Relaxed crystal structures

CdZnO2 (P-4m2), relaxed in HSE06:
{"group": "P-4m2", "cell": {"a": 3.38, "c": 4.889}, "sites": [["Cd", "1a", 0, 0, 0], ["Zn", "1c", 0.5, 0.5, 0.5], ["O", "2g", 0, 0.5, 0.2825]]}

CdZnO2 (Pmc21), relaxed in HSE06:
{"group": "Pmc2_1", "cell": {"a": 3.401, "b": 5.987, "c": 5.486}, "sites": [["Cd", "2a", 0, 0.326, 0], ["Zn", "2b", 0.5, 0.8379, -0.0006], ["O", "2a", 0, 0.3175, 0.4042], ["O", "2b", 0.5, 0.8596, 0.3586]]}

ZrPtCd2 (Fm-3m), relaxed in HSE06:
{"group": "Fm-3m", "cell": {"a": 6.672}, "sites": [["Zr", "4a", 0, 0, 0], ["Pt", "4b", 0.5, 0.5, 0.5], ["Cd", "8c", 0.25, 0.25, 0.25]]}

ZrPtCd2 (F-43m), relaxed in HSE06:
{"group": "F-43m", "cell": {"a": 6.704}, "sites": [["Zr", "4a", 0, 0, 0], ["Cd", "4b", 0.5, 0.5, 0.5], ["Pt", "4c", 0.25, 0.25, 0.25], ["Cd", "4d", 0.75, 0.75, 0.75]]}

ZrRh2Cd (Fm-3m), relaxed in HSE06:
{"group": "Fm-3m", "cell": {"a": 6.419}, "sites": [["Zr", "4a", 0, 0, 0], ["Cd", "4b", 0.5, 0.5, 0.5], ["Rh", "8c", 0.25, 0.25, 0.25]]}
